Relaxed structures from a DFT study of interstitial H in amorphous In-Ga-Zn oxide (In:Ga:Zn = 1:3:6)

They can include metastable forms and reference structures, such as a clean host or a free molecule. Learned potentials proposed many of the starting structures, and made any amorphous part.

A periodic cell (Ga21HIn7O84Zn42, charge -1), relaxed in HSE06:
155
Lattice="12.533 0 0 0 12.533 0 0 0 12.533" pbc="T T T"
Zn 12.169 8.648 0.06
Zn 10.865 2.353 0.245
Ga 12.295 5.529 0.203
Ga 5.623 9.883 0.162
Zn 8.183 0.516 0.299
H 6.498 3.085 0.309
Zn 9.806 10.29 0.302
O 1.527 5.145 0.462
In 8.831 4.337 0.601
Zn 2.687 11.103 0.558
O 8.236 9.41 0.935
O 11.658 10.425 0.891
O 11.225 4.238 1.031
O 3.66 7.712 0.98
O 9.055 2.193 1.1
O 6.821 3.607 1.058
O 11.966 7.071 1.245
O 11.873 1.044 1.31
Zn 4.723 0.993 1.543
Zn 2.64 6.205 1.585
O 6.718 0.415 1.678
O 1.831 9.776 1.673
O 3.025 0.013 1.833
O 5.119 10.192 1.891
Zn 5.346 4.244 2.213
O 8.818 5.654 2.225
Zn 10.357 6.751 2.287
Zn 7.495 2.053 2.428
Zn 0.186 10.369 2.509
O 4.828 2.465 2.744
Zn 8.082 8.908 2.739
In 3.455 9.025 2.693
Zn 12.027 4.053 2.902
O 3.92 5.334 2.891
Zn 6.118 11.539 2.88
Ga 11.528 0.784 3.056
Zn 0.263 7.347 3.111
O 9.922 8.416 3.151
O 2.049 6.958 3.375
Ga 2.131 12.335 3.407
O 0.301 12.077 3.458
O 9.841 0.247 3.59
O 11.562 5.869 3.668
O 1.244 3.991 3.794
Zn 5.258 6.529 3.832
O 7.538 10.505 3.833
O 11.406 2.453 3.899
O 6.454 4.979 3.869
Ga 8.058 5.857 3.91
O 7.275 7.56 3.92
O 12.515 9.109 3.989
Ga 2.486 5.261 4.122
O 5.086 0.119 4.314
Ga 4.197 1.795 4.307
O 7.753 2.407 4.259
O 4.549 8.267 4.257
O 2.663 10.758 4.313
O 2.433 1.296 4.442
Ga 9.01 11.449 4.463
Zn 9.585 2.147 4.599
Ga 10.789 8.877 4.644
Zn 0.966 2.54 5.041
Zn 6.492 3.497 5.214
In 6.406 8.923 5.333
Zn 1.291 9.777 5.345
O 9.232 5.407 5.352
Ga 11.081 5.843 5.432
O 10.09 10.336 5.479
O 4.677 2.964 5.629
Zn 3.855 11.453 5.655
Zn 6.394 12.461 5.698
O 3.212 5.462 5.777
O 11.125 7.612 5.938
Zn 3.617 7.404 5.999
O 8.294 12.174 5.987
O 5.535 10.657 6.161
O 12.49 1.27 6.32
O 5.551 7.285 6.415
O 11.828 4.637 6.516
O 2.197 8.51 6.489
O 9.457 2.668 6.626
O 7.051 4.544 6.817
O 1.908 3.24 6.892
Ga 3.672 3.89 6.906
O 7.803 9.295 6.897
O 0.231 10.491 6.925
Ga 8.867 4.424 6.965
O 3.407 0.159 7.062
Zn 11.391 2.736 7.09
O 6.369 1.025 7.32
Zn 11.668 8.773 7.348
Ga 9.229 10.645 7.276
Ga 12.162 12.22 7.291
Zn 1.913 1.344 7.396
Ga 6.059 5.945 7.484
In 8.445 0.915 7.628
O 10.401 12.14 7.809
Zn 0.761 4.577 7.861
Zn 6.423 10.494 7.894
Ga 4.717 0.931 8.082
O 4.541 5.12 8.126
Zn 1.692 9.176 8.138
O 10.038 9.256 8.301
Zn 8.323 8.238 8.439
O 4.074 2.581 8.455
O 9.361 5.09 8.644
O 7.985 11.449 8.61
O 0.709 0.447 8.704
O 12.008 3.352 8.852
O 7.028 6.702 8.921
O 0.014 8.326 9.011
O 1.572 5.834 9.088
O 5.235 9.629 9.06
O 9.186 1.564 9.363
O 2.387 10.315 9.418
Zn 3.432 5.94 9.582
Zn 5.072 3.684 9.659
O 4.741 12.421 9.681
O 7.004 3.836 9.864
Zn 10.79 4.383 9.929
Ga 7.982 5.395 9.891
Ga 4.069 10.659 9.946
Zn 1.029 11.496 9.932
Zn 10.31 0.068 10.019
Zn 0.204 1.981 9.976
Zn 11.023 9.396 9.99
Ga 0.499 6.92 10.108
Zn 5.884 8.165 10.103
O 7.868 8.955 10.177
O 11.699 11.153 10.423
Ga 8.194 2.552 10.478
Zn 7.929 10.885 10.498
O 4.161 7.342 10.625
O 11.836 5.742 10.948
O 4.056 4.619 10.977
Ga 5.652 0.355 11.244
O 11.389 1.28 11.195
O 1.552 2.54 11.189
O 9.507 3.603 11.258
O 7.091 1.461 11.416
O 1.088 7.942 11.524
O 8.309 5.964 11.62
Zn 2.4 4.11 11.654
O 10.381 8.671 11.664
O 6.399 11.262 11.705
O 9.243 11.816 11.729
Zn 2.932 8.37 11.788
O 3.917 10.183 11.784
O 1.559 12.054 11.787
Zn 2.557 1.16 11.869
In 8.35 7.992 11.955
O 6.194 8.221 12.146
O 4.391 1.206 12.202
In 12.077 12.185 12.334
In 5.117 6.295 12.489

A periodic cell (Ga21In7O84Zn42), relaxed in r2SCAN:
154
Lattice="12.533 0 0 0 12.533 0 0 0 12.533" pbc="T T T"
Zn 12.213 8.622 0.068
Ga 12.31 5.496 0.203
Ga 5.631 9.911 0.191
Zn 8.178 0.516 0.328
Zn 10.871 2.386 0.38
O 1.569 5.121 0.383
Zn 9.835 10.264 0.372
In 8.537 4.357 0.619
Zn 2.672 11.127 0.564
O 3.855 7.474 0.834
O 8.213 9.428 0.939
O 11.715 10.388 0.881
O 8.995 2.264 0.974
O 6.66 3.74 1.135
O 11.295 4.209 1.063
O 12.005 7.047 1.243
O 11.861 1.028 1.37
Zn 4.682 1.02 1.538
Zn 2.67 6.141 1.529
O 1.898 9.641 1.583
O 6.689 0.424 1.662
O 5.154 10.127 1.937
O 3.062 12.467 1.895
O 8.804 5.729 2.209
Zn 7.309 2.188 2.323
Zn 10.377 6.769 2.274
Zn 5.385 4.176 2.406
Zn 0.268 10.305 2.481
In 3.485 8.959 2.71
O 4.761 2.414 2.813
O 3.988 5.354 2.849
Zn 8.101 8.928 2.753
Zn 12.052 4.055 2.915
Zn 6.105 11.565 2.895
Ga 11.572 0.751 3.129
Zn 0.299 7.323 3.11
O 9.975 8.477 3.101
O 2.118 6.98 3.287
O 0.324 12.001 3.472
Ga 2.152 12.302 3.461
O 9.857 0.263 3.612
O 11.579 5.878 3.665
O 1.284 4.018 3.79
O 11.442 2.453 3.933
Ga 8.077 5.88 3.925
O 7.54 10.524 3.85
O 6.466 5.005 4.01
Zn 5.265 6.503 4.012
O 7.323 7.593 3.952
O 0.039 9.083 3.989
Ga 2.545 5.278 4.089
O 7.724 2.393 4.189
O 4.561 8.258 4.305
O 2.691 10.7 4.334
O 5.082 0.082 4.36
Ga 4.178 1.745 4.386
O 2.403 1.269 4.5
Zn 9.556 2.156 4.539
Ga 9.017 11.467 4.485
Ga 10.821 8.901 4.628
Zn 0.956 2.567 5.045
Zn 6.533 3.438 5.265
O 9.253 5.417 5.355
Ga 11.101 5.856 5.435
In 6.454 8.958 5.358
Zn 1.305 9.759 5.372
O 10.121 10.353 5.489
O 4.702 2.934 5.678
O 3.313 5.482 5.732
Zn 3.864 11.424 5.693
Zn 6.413 12.475 5.724
O 11.135 7.631 5.934
O 8.31 12.184 6.027
Zn 3.652 7.441 6.056
O 5.554 10.665 6.2
O 12.51 1.278 6.332
O 5.582 7.29 6.442
O 11.853 4.64 6.512
O 2.167 8.455 6.531
O 9.447 2.685 6.598
O 7.053 4.517 6.849
O 1.915 3.265 6.879
Ga 3.682 3.899 6.904
O 7.832 9.326 6.949
Ga 8.877 4.449 6.971
O 0.263 10.486 6.959
O 3.411 0.171 7.073
Zn 11.377 2.735 7.057
Ga 9.263 10.669 7.301
Ga 12.184 12.227 7.308
O 6.378 1.025 7.364
Zn 1.916 1.364 7.403
Zn 11.688 8.758 7.362
Ga 6.096 5.939 7.505
In 8.478 0.958 7.67
O 10.424 12.169 7.836
Zn 0.758 4.554 7.878
Zn 6.473 10.584 7.921
Ga 4.713 0.95 8.108
O 4.538 5.136 8.148
Zn 1.694 9.202 8.157
O 10.072 9.269 8.325
Zn 8.386 8.206 8.438
O 4.041 2.603 8.491
O 9.346 5.17 8.636
O 0.719 0.461 8.73
O 8.032 11.5 8.667
O 11.972 3.361 8.837
O 7.049 6.704 8.948
O 0.018 8.317 9.044
O 5.221 9.703 9.011
O 1.586 5.752 9.175
O 9.287 1.69 9.384
Zn 3.432 6.072 9.452
O 2.356 10.272 9.506
Zn 5.023 3.698 9.683
O 4.669 12.449 9.719
O 6.925 3.783 9.767
Zn 10.767 4.415 9.881
Zn 1.017 11.506 9.948
Zn 0.194 2.017 9.973
Ga 7.958 5.309 9.954
Zn 5.98 8.269 9.977
Zn 11.023 9.415 10.025
Ga 4.054 10.672 9.964
Zn 10.327 0.141 10.053
Ga 0.494 6.904 10.129
O 7.908 8.988 10.169
O 11.681 11.192 10.44
Ga 8.146 2.573 10.474
O 4.2 7.443 10.47
Zn 7.998 10.933 10.546
O 1.778 2.607 10.859
O 11.807 5.741 10.956
O 9.223 3.996 11.125
O 4.238 4.77 11.143
Ga 5.659 0.345 11.254
O 7.192 1.295 11.291
O 11.406 1.392 11.258
Zn 2.448 4.171 11.546
O 1.135 7.895 11.549
Zn 2.613 1.164 11.642
O 7.602 6.014 11.711
O 10.382 8.622 11.691
O 6.406 11.236 11.696
Zn 2.951 8.393 11.788
O 3.914 10.171 11.814
O 9.312 11.823 11.807
O 1.557 12.106 11.798
In 8.337 7.999 11.957
In 5.217 6.391 12.098
O 6.184 8.262 12.105
O 4.387 1.193 12.201
In 12.049 12.21 12.358
